Relaxed structures from a DFT study of a Si dangling bond (backed by two Si and one O) near the interface of SiO2 on Si0.75Ge0.25(001) strained to Si

They can include metastable forms and reference structures, such as a clean host or a free molecule. Learned potentials proposed many of the starting structures, and made any amorphous part.

A reaction's end (Ge20H6O69Si113), relaxed in r2SCAN:
208
Lattice="10.8886 0 0 0 10.8886 0 0.5327 0.1803 30.2467" pbc="T T T"
O 8.311 2.717 0.241
O 2.801 8.214 0.154
Si 4.433 4.107 0.634
Si 1.667 7.1 0.623
Si 3.912 9.354 0.634
Si 7.552 7.468 0.745
Si 7.236 1.575 0.77
Si 1.706 1.74 0.819
Si 9.443 3.774 0.828
Si 9.305 9.21 0.891
Si 2.82 5.387 1.831
Si 5.605 8.226 1.906
Si 2.765 0.026 2.009
Si 8.342 5.548 1.953
Si 5.684 2.77 2.084
Si 0.159 8.171 2.08
Si 10.909 2.562 2.162
Si 8.277 10.888 2.152
Si 4.221 6.776 3.234
Si 4.211 1.38 3.335
Si 1.485 4.051 3.302
Si 7.015 4.164 3.401
Si 9.704 6.78 3.42
Si 1.507 9.535 3.426
Si 6.847 9.544 3.423
Si 9.601 1.3 3.564
Si 2.874 2.754 4.704
Ge 5.536 5.451 4.74
Si 2.903 8.145 4.69
Si 8.297 8.181 4.727
Si 8.308 2.774 4.813
Ge 0.153 5.382 4.786
Ge 5.508 10.905 4.81
Ge 0.119 10.821 4.863
Ge 1.55 6.814 6.149
Ge 1.523 1.396 6.161
Ge 6.928 1.411 6.194
Si 4.189 4.074 6.152
Si 9.666 4.055 6.213
Ge 6.942 6.834 6.157
Si 4.167 9.489 6.168
Si 9.61 9.474 6.206
Si 8.302 5.429 7.538
Si 11.009 8.144 7.538
Si 2.843 10.868 7.541
Si 11.02 2.715 7.578
Si 5.539 2.756 7.558
Si 2.876 5.428 7.558
Si 5.551 8.186 7.551
Si 8.292 10.883 7.56
Si 4.181 1.376 8.881
Si 9.64 1.36 8.932
Si 1.518 4.058 8.911
Si 6.945 4.078 8.909
Si 4.207 6.819 8.924
Si 9.654 6.788 8.893
Si 1.477 9.507 8.896
Si 6.92 9.53 8.911
Si 8.299 8.158 10.233
Si 2.88 2.727 10.286
Si 8.298 2.74 10.3
Ge 5.572 5.43 10.305
Ge 11.004 5.396 10.28
Si 2.849 8.193 10.283
Ge 10.995 10.849 10.309
Ge 5.522 10.905 10.278
Ge 1.531 1.362 11.693
Ge 6.888 1.411 11.711
Si 4.216 4.059 11.705
Si 9.655 4.057 11.713
Ge 1.511 6.786 11.682
Ge 6.977 6.825 11.706
Si 9.595 9.466 11.659
Si 4.163 9.561 11.691
Si 10.934 8.095 13.017
Si 5.555 8.23 13.004
Si 8.219 10.818 12.994
Si 11.036 2.711 13.057
Si 2.908 5.425 13.076
Si 8.334 5.424 13.105
Si 2.856 10.896 13.145
Si 5.534 2.774 13.171
Si 9.601 1.281 14.257
Si 1.415 9.423 14.322
Si 1.551 4.051 14.416
Si 4.265 6.88 14.376
Si 6.874 9.523 14.436
Si 6.974 4.127 14.51
Si 9.643 6.794 14.508
Si 4.181 1.412 14.57
Si 10.894 10.746 15.591
Si 8.37 2.644 15.707
Si 2.801 8.151 15.703
Ge 11.086 5.406 15.824
Ge 5.766 5.733 15.846
Si 8.268 8.216 15.81
Ge 5.575 10.912 15.915
Si 3.024 2.969 15.951
O 1.071 0.89 16.294
Si 10.069 3.615 16.988
Si 4.205 4.597 17.088
Si 1.813 6.568 17.123
Si 3.946 9.607 17.096
Si 9.415 9.754 17.102
Si 7.296 1.157 17.158
Si 0.806 2.006 17.439
O 2.314 2.621 17.453
Ge 6.928 7.178 17.499
O 3.025 5.601 17.658
O 8.365 10.9 17.662
H 3.016 10.529 17.807
O 5.013 3.978 18.361
H 9.639 3.973 18.352
O 1.105 7.214 18.44
O 9.99 8.966 18.427
O 6.804 2.011 18.461
Si 5.321 8.554 18.611
O 11.196 1.205 18.755
Si 6.315 3.406 19.117
O 7.537 4.48 19.174
O 9.588 6.41 19.181
Si 10.628 7.665 19.165
Si 8.002 6.037 19.373
O 5.913 9.845 19.463
O 4.732 7.522 19.757
Si 10.908 1.225 20.338
O 5.837 3.101 20.616
O 9.317 1.156 20.695
O 11.034 8.121 20.664
O 0.648 2.589 20.902
O 7.742 6.375 20.958
Si 5.626 10.39 20.966
O 0.698 10.768 20.951
O 4.645 0.778 21.052
O 3.246 2.95 21.245
Si 4.543 7.652 21.364
Si 4.71 2.34 21.477
O 1.584 4.948 21.605
Si 10.937 9.433 21.601
O 7.033 10.86 21.579
O 3.019 7.255 21.728
Si 8.587 0.241 21.828
Si 1.768 3.332 21.785
O 4.92 9.176 21.787
O 9.361 9.709 21.878
O 5.495 6.639 22.182
Si 7.011 6.127 22.388
Si 2.302 6.054 22.539
O 7.026 4.561 22.829
O 5.204 2.56 23.008
O 0.813 9.163 22.991
O 8.723 0.983 23.25
O 1.507 2.828 23.299
O 3.429 5.235 23.364
O 1.274 6.658 23.622
O 7.663 6.995 23.594
Si 6.225 3.536 23.807
H 2.017 3.204 24.023
Si 0.643 8.048 24.141
O 9.985 7.796 24.435
Si 8.098 1.243 24.705
O 7.215 2.597 24.668
O 5.388 4.441 24.858
Si 3.943 5.146 24.882
Si 8.561 7.259 24.912
O 7.203 10.847 25.169
O 4.035 6.612 25.54
O 1.361 8.553 25.48
O 2.841 4.183 25.6
O 9.359 1.5 25.685
O 8.729 5.864 25.729
O 7.955 8.401 25.898
O 5.44 8.866 25.927
H 2.842 10.574 25.909
Si 6.884 9.591 26.153
O 0.785 2.732 26.413
Si 4.543 7.7 26.631
Si 2.157 9.448 26.553
Si 10.149 2.308 26.825
Si 2.051 3.62 26.882
O 9.35 3.67 27.169
Si 8.957 5.247 27.207
O 3.249 8.458 27.255
O 5.247 4.205 27.597
O 1.086 10.056 27.615
O 3.073 2.635 27.697
O 5.389 6.877 27.747
O 6.918 10.184 27.668
O 1.627 4.862 27.806
O 5.381 1.458 27.877
O 10.166 6.076 27.928
O 7.58 5.395 28.029
O 10.291 1.248 28.054
Si 4.616 2.841 28.223
Si 5.998 5.481 28.313
Si 6.132 0.263 28.711
Si 11.209 10.972 28.692
H 2.123 1.396 28.785
Si 0.56 5.573 28.799
O 1.577 0.938 29.462
O 1.338 6.775 29.545
O 5.043 10.267 29.525
H 7.826 7.404 29.55
O 7.192 0.967 29.697
O 10.397 10.073 29.716
O 4.617 3.079 29.805
O 10.896 4.454 29.814
O 5.752 5.394 29.914

A reaction's end (Ge20H6O69Si113), relaxed in r2SCAN:
208
Lattice="10.8886 0 0 0 10.8886 0 0.5327 0.1803 30.2467" pbc="T T T"
O 2.802 8.216 0.148
O 8.304 2.727 0.264
Si 4.386 4.117 0.617
Si 1.644 7.119 0.586
Si 3.925 9.338 0.62
Si 1.268 1.313 0.709
Si 9.131 9.126 0.734
Si 7.23 1.581 0.777
Si 7.438 7.398 0.755
Si 9.401 3.806 0.867
Si 2.799 5.425 1.831
Si 5.565 8.22 1.938
Si 2.813 0.062 1.961
Si 8.285 5.548 1.988
Si 0.08 8.217 1.958
Si 5.657 2.785 2.055
Si 8.278 10.862 2.096
Si 10.914 2.627 2.18
Si 4.186 6.787 3.249
Si 4.196 1.418 3.326
Si 1.486 4.088 3.312
Si 1.454 9.571 3.332
Si 6.968 4.167 3.406
Si 9.683 6.826 3.376
Si 6.837 9.564 3.406
Si 9.596 1.292 3.521
Si 2.852 8.187 4.643
Si 2.856 2.775 4.708
Ge 5.506 5.463 4.748
Si 8.28 8.203 4.711
Ge 5.492 0.036 4.786
Si 8.289 2.771 4.778
Ge 0.124 5.426 4.755
Ge 0.108 10.833 4.837
Ge 1.501 1.409 6.148
Ge 1.519 6.85 6.124
Ge 6.926 6.854 6.143
Si 4.136 9.512 6.134
Ge 6.911 1.424 6.175
Si 4.167 4.092 6.158
Si 9.645 4.073 6.174
Si 9.593 9.492 6.19
Si 5.527 2.77 7.548
Si 8.284 5.442 7.518
Si 2.847 5.462 7.54
Si 5.524 8.207 7.525
Si 10.986 8.166 7.529
Si 2.826 10.885 7.527
Si 8.274 10.9 7.545
Si 10.995 2.738 7.554
Si 4.166 1.391 8.87
Si 9.62 1.382 8.915
Si 1.493 4.082 8.892
Si 6.931 4.095 8.897
Si 4.186 6.843 8.907
Si 9.633 6.802 8.879
Si 1.459 9.526 8.885
Si 6.897 9.547 8.892
Si 8.276 8.173 10.217
Si 2.862 2.75 10.267
Si 8.28 2.757 10.291
Ge 5.553 5.449 10.288
Ge 10.982 5.414 10.271
Si 2.831 8.211 10.273
Ge 5.506 10.921 10.269
Ge 10.976 10.87 10.294
Si 9.577 9.482 11.645
Ge 1.514 1.381 11.677
Ge 6.874 1.424 11.703
Si 4.2 4.077 11.691
Si 9.636 4.072 11.704
Ge 1.494 6.803 11.672
Ge 6.958 6.841 11.694
Si 4.146 9.576 11.681
Si 11.019 2.725 13.047
Si 10.917 8.113 13.008
Si 5.538 8.245 12.995
Si 8.207 10.832 12.989
Si 2.892 5.441 13.066
Si 8.315 5.439 13.095
Si 2.839 10.913 13.133
Si 5.517 2.79 13.159
Si 9.592 1.294 14.255
Si 1.4 9.441 14.316
Si 1.534 4.064 14.404
Si 4.25 6.894 14.37
Si 6.861 9.534 14.429
Si 6.958 4.14 14.501
Si 9.628 6.806 14.499
Si 4.166 1.426 14.559
Si 10.878 10.755 15.596
Si 8.355 2.657 15.702
Si 2.788 8.168 15.698
Ge 11.07 5.415 15.816
Ge 5.75 5.744 15.838
Si 8.25 8.221 15.805
Si 3.005 2.981 15.938
Ge 5.561 10.924 15.904
O 1.051 0.882 16.326
Si 10.057 3.621 16.984
Si 4.188 4.608 17.077
Si 1.796 6.581 17.116
Si 3.941 9.619 17.095
Si 9.396 9.755 17.099
Si 7.281 1.166 17.152
O 2.302 2.636 17.441
Si 0.796 2.016 17.456
Ge 6.918 7.178 17.498
O 3.008 5.611 17.645
O 8.351 10.91 17.652
H 3.012 10.542 17.805
O 4.996 3.983 18.345
H 9.626 3.99 18.344
O 1.086 7.223 18.432
O 9.971 8.972 18.425
O 6.781 2.013 18.454
Si 5.318 8.559 18.606
O 11.209 1.247 18.798
Si 6.295 3.412 19.108
O 7.524 4.479 19.151
O 9.572 6.414 19.175
Si 10.611 7.671 19.165
Si 7.991 6.031 19.379
O 5.929 9.833 19.467
O 4.715 7.522 19.737
Si 10.893 1.22 20.377
O 5.818 3.122 20.608
O 9.295 1.132 20.702
O 11.017 8.118 20.665
O 4.649 0.785 21.01
O 0.61 2.573 20.999
O 7.742 6.337 20.969
Si 5.613 10.384 20.964
O 0.678 10.755 20.974
O 3.236 2.94 21.237
Si 4.514 7.648 21.346
Si 4.707 2.337 21.471
Si 10.92 9.415 21.624
O 7.013 10.835 21.613
O 1.532 4.897 21.739
O 2.995 7.207 21.688
Si 8.571 0.221 21.846
O 4.858 9.184 21.761
Si 1.783 3.284 21.851
O 9.342 9.689 21.896
O 5.501 6.676 22.165
Si 6.995 6.122 22.399
Si 2.322 6.035 22.581
O 6.974 4.564 22.861
O 5.222 2.516 22.995
O 0.791 9.14 23.014
O 8.742 0.978 23.259
O 3.51 5.25 23.338
O 1.798 2.711 23.363
O 7.667 6.982 23.6
O 1.361 6.681 23.701
Si 6.2 3.506 23.829
H 1.058 2.795 23.966
Si 0.656 8.045 24.194
O 10.003 7.719 24.455
Si 8.106 1.228 24.718
O 7.227 2.582 24.67
O 5.338 4.348 24.906
Si 3.941 5.152 24.881
Si 8.562 7.223 24.927
O 7.218 10.824 25.158
O 4.138 6.639 25.481
O 1.311 8.615 25.538
O 2.755 4.374 25.634
O 9.361 1.469 25.712
O 8.697 5.817 25.738
O 7.965 8.38 25.902
O 5.451 8.889 25.976
H 2.811 10.587 26.062
Si 6.908 9.584 26.165
O 0.764 2.747 26.311
Si 4.566 7.688 26.632
Si 2.136 9.431 26.662
Si 10.179 2.268 26.849
Si 2.043 3.607 26.839
O 9.364 3.626 27.21
Si 8.965 5.204 27.215
O 3.247 8.391 27.264
O 3.121 2.622 27.531
O 5.295 4.165 27.644
O 5.408 6.848 27.746
O 6.963 10.211 27.665
O 1.109 9.964 27.799
O 1.598 4.728 27.904
O 10.187 6.052 27.891
O 5.373 1.458 27.955
O 10.397 1.223 28.073
O 7.607 5.372 28.068
Si 4.564 2.831 28.227
Si 6.019 5.459 28.323
Si 6.157 0.254 28.718
Si 0.554 5.558 28.801
Si 11.033 10.793 28.795
O 9.905 9.792 29.404
O 1.365 6.774 29.494
O 5.1 10.211 29.524
H 7.691 7.331 29.568
O 7.205 0.966 29.712
O 4.406 3.127 29.817
O 10.846 4.539 29.889
O 5.749 5.38 29.927
H 2.318 2.45 29.972
O 0.956 0.372 30.107

A reaction's end (Ge20H6O69Si113), relaxed in HSE06:
208
Lattice="10.8886 0 0 0 10.8886 0 0.5327 0.1803 30.2467" pbc="T T T"
O 2.81 8.209 0.183
O 8.314 2.718 0.274
Si 4.433 4.109 0.642
Si 1.675 7.095 0.64
Si 3.919 9.35 0.658
Si 7.239 1.574 0.787
Si 1.712 1.743 0.835
Si 7.555 7.464 0.775
Si 9.445 3.773 0.857
Si 9.305 9.208 0.902
Si 2.828 5.389 1.849
Si 5.608 8.222 1.927
Si 2.762 0.022 2.024
Si 8.342 5.545 1.978
Si 5.681 2.767 2.089
Si 0.159 8.169 2.087
Si 10.914 2.557 2.183
Si 8.279 10.885 2.164
Si 4.223 6.775 3.248
Si 4.208 1.379 3.341
Si 1.491 4.048 3.311
Si 7.011 4.16 3.41
Si 9.707 6.782 3.43
Si 1.506 9.53 3.435
Si 6.851 9.543 3.434
Si 9.6 1.297 3.576
Si 2.876 2.753 4.711
Ge 5.536 5.448 4.749
Si 2.906 8.145 4.696
Si 8.3 8.182 4.732
Si 8.306 2.774 4.817
Ge 0.158 5.381 4.79
Ge 5.508 10.906 4.814
Ge 0.12 10.817 4.87
Ge 1.523 1.396 6.164
Ge 6.928 1.411 6.197
Si 4.188 4.072 6.158
Si 9.667 4.055 6.213
Ge 1.551 6.814 6.153
Ge 6.944 6.834 6.161
Si 4.167 9.489 6.171
Si 9.608 9.472 6.213
Si 8.304 5.427 7.537
Si 11.008 8.143 7.538
Si 2.845 10.866 7.542
Si 11.018 2.716 7.578
Si 5.539 2.756 7.559
Si 2.877 5.428 7.56
Si 5.551 8.187 7.551
Si 8.292 10.882 7.561
Si 4.181 1.376 8.877
Si 9.638 1.362 8.928
Si 1.517 4.058 8.907
Si 6.947 4.076 8.904
Si 4.205 6.821 8.92
Si 9.653 6.788 8.889
Si 1.477 9.506 8.892
Si 6.92 9.53 8.908
Si 8.298 8.157 10.225
Si 2.88 2.727 10.278
Si 8.296 2.739 10.294
Ge 5.573 5.43 10.296
Ge 11.003 5.398 10.274
Si 2.847 8.193 10.277
Ge 10.994 10.849 10.3
Ge 5.522 10.906 10.273
Si 9.593 9.465 11.649
Ge 1.531 1.36 11.682
Ge 6.887 1.411 11.707
Si 4.215 4.058 11.693
Si 9.651 4.057 11.701
Ge 1.51 6.787 11.678
Ge 6.975 6.826 11.697
Si 4.158 9.562 11.68
Si 11.032 2.71 13.039
Si 10.931 8.1 13.008
Si 5.548 8.23 12.988
Si 8.22 10.812 12.984
Si 2.909 5.422 13.063
Si 8.331 5.423 13.09
Si 2.855 10.894 13.134
Si 5.527 2.775 13.161
Si 9.605 1.281 14.239
Si 1.415 9.426 14.314
Si 1.547 4.047 14.393
Si 4.262 6.88 14.36
Si 6.867 9.52 14.418
Si 6.969 4.127 14.491
Si 9.635 6.796 14.488
Si 4.175 1.411 14.556
Si 10.887 10.746 15.577
Si 8.366 2.641 15.677
Si 2.801 8.148 15.689
Ge 11.083 5.405 15.79
Ge 5.763 5.735 15.828
Si 8.25 8.207 15.79
Si 3.009 2.965 15.93
Ge 5.57 10.907 15.897
O 1.053 0.87 16.314
Si 10.061 3.617 16.949
Si 7.294 1.157 17.131
Si 4.197 4.593 17.061
Si 1.808 6.561 17.098
Si 3.948 9.601 17.085
Si 9.399 9.745 17.068
Si 0.793 2.014 17.429
O 2.3 2.623 17.427
Ge 6.921 7.172 17.493
O 3.019 5.595 17.629
O 8.36 10.898 17.627
H 3.016 10.524 17.788
O 5.014 3.974 18.326
H 9.618 3.992 18.303
O 6.804 2.018 18.427
O 1.089 7.202 18.408
O 9.981 8.95 18.38
Si 5.319 8.554 18.61
O 11.18 1.258 18.766
Si 6.309 3.405 19.091
Si 10.62 7.664 19.135
O 7.531 4.476 19.16
O 9.58 6.411 19.174
Si 8 6.028 19.369
O 5.907 9.846 19.457
O 4.739 7.528 19.762
Si 10.898 1.251 20.347
O 5.818 3.099 20.583
O 11.037 8.142 20.621
O 9.312 1.181 20.714
O 0.641 2.603 20.929
O 0.685 10.784 20.934
O 4.637 0.781 21.032
O 7.744 6.354 20.954
Si 5.622 10.397 20.954
O 3.238 2.95 21.247
Si 4.555 7.662 21.368
Si 4.703 2.34 21.457
O 1.59 4.954 21.63
Si 10.925 9.443 21.566
O 7.027 10.874 21.564
O 3.037 7.252 21.731
Si 8.58 0.241 21.822
Si 1.77 3.338 21.803
O 4.917 9.19 21.782
O 9.347 9.708 21.83
O 5.522 6.673 22.194
Si 7.026 6.13 22.391
Si 2.312 6.066 22.55
O 7.008 4.567 22.834
O 5.21 2.553 22.981
O 0.786 9.17 22.96
O 8.723 0.936 23.262
O 1.52 2.83 23.314
O 3.434 5.25 23.38
O 1.286 6.687 23.622
O 7.712 6.98 23.589
Si 6.217 3.524 23.796
H 2.009 3.221 24.041
Si 0.652 8.077 24.132
O 10.008 7.812 24.473
O 7.215 2.583 24.64
Si 8.097 1.234 24.707
O 5.369 4.398 24.861
Si 3.945 5.138 24.894
Si 8.581 7.263 24.922
O 7.2 10.852 25.196
O 1.395 8.619 25.439
O 2.824 4.203 25.61
O 4.069 6.599 25.552
O 9.356 1.513 25.681
O 8.748 5.876 25.75
O 7.951 8.405 25.891
O 5.443 8.863 25.957
H 2.878 10.603 25.98
Si 6.885 9.591 26.171
O 0.786 2.732 26.422
Si 4.55 7.69 26.647
Si 2.171 9.459 26.566
Si 10.151 2.305 26.825
Si 2.051 3.618 26.893
O 9.356 3.669 27.176
Si 8.968 5.246 27.222
O 3.242 8.436 27.251
O 5.27 4.193 27.612
O 1.084 10.034 27.629
O 3.085 2.636 27.69
O 6.918 10.183 27.686
O 1.624 4.841 27.835
O 5.387 6.865 27.766
O 5.379 1.453 27.912
O 10.294 1.231 28.039
O 7.588 5.398 28.036
O 10.176 6.065 27.951
Si 4.618 2.841 28.236
Si 6.009 5.474 28.326
Si 6.139 0.259 28.734
Si 11.203 10.957 28.695
H 2.108 1.377 28.806
Si 0.566 5.563 28.824
O 1.557 0.926 29.476
O 1.353 6.759 29.565
H 7.834 7.395 29.582
O 5.062 10.261 29.557
O 7.2 0.966 29.716
O 10.383 10.066 29.72
O 4.592 3.095 29.813
O 10.896 4.462 29.85
O 5.763 5.385 29.926
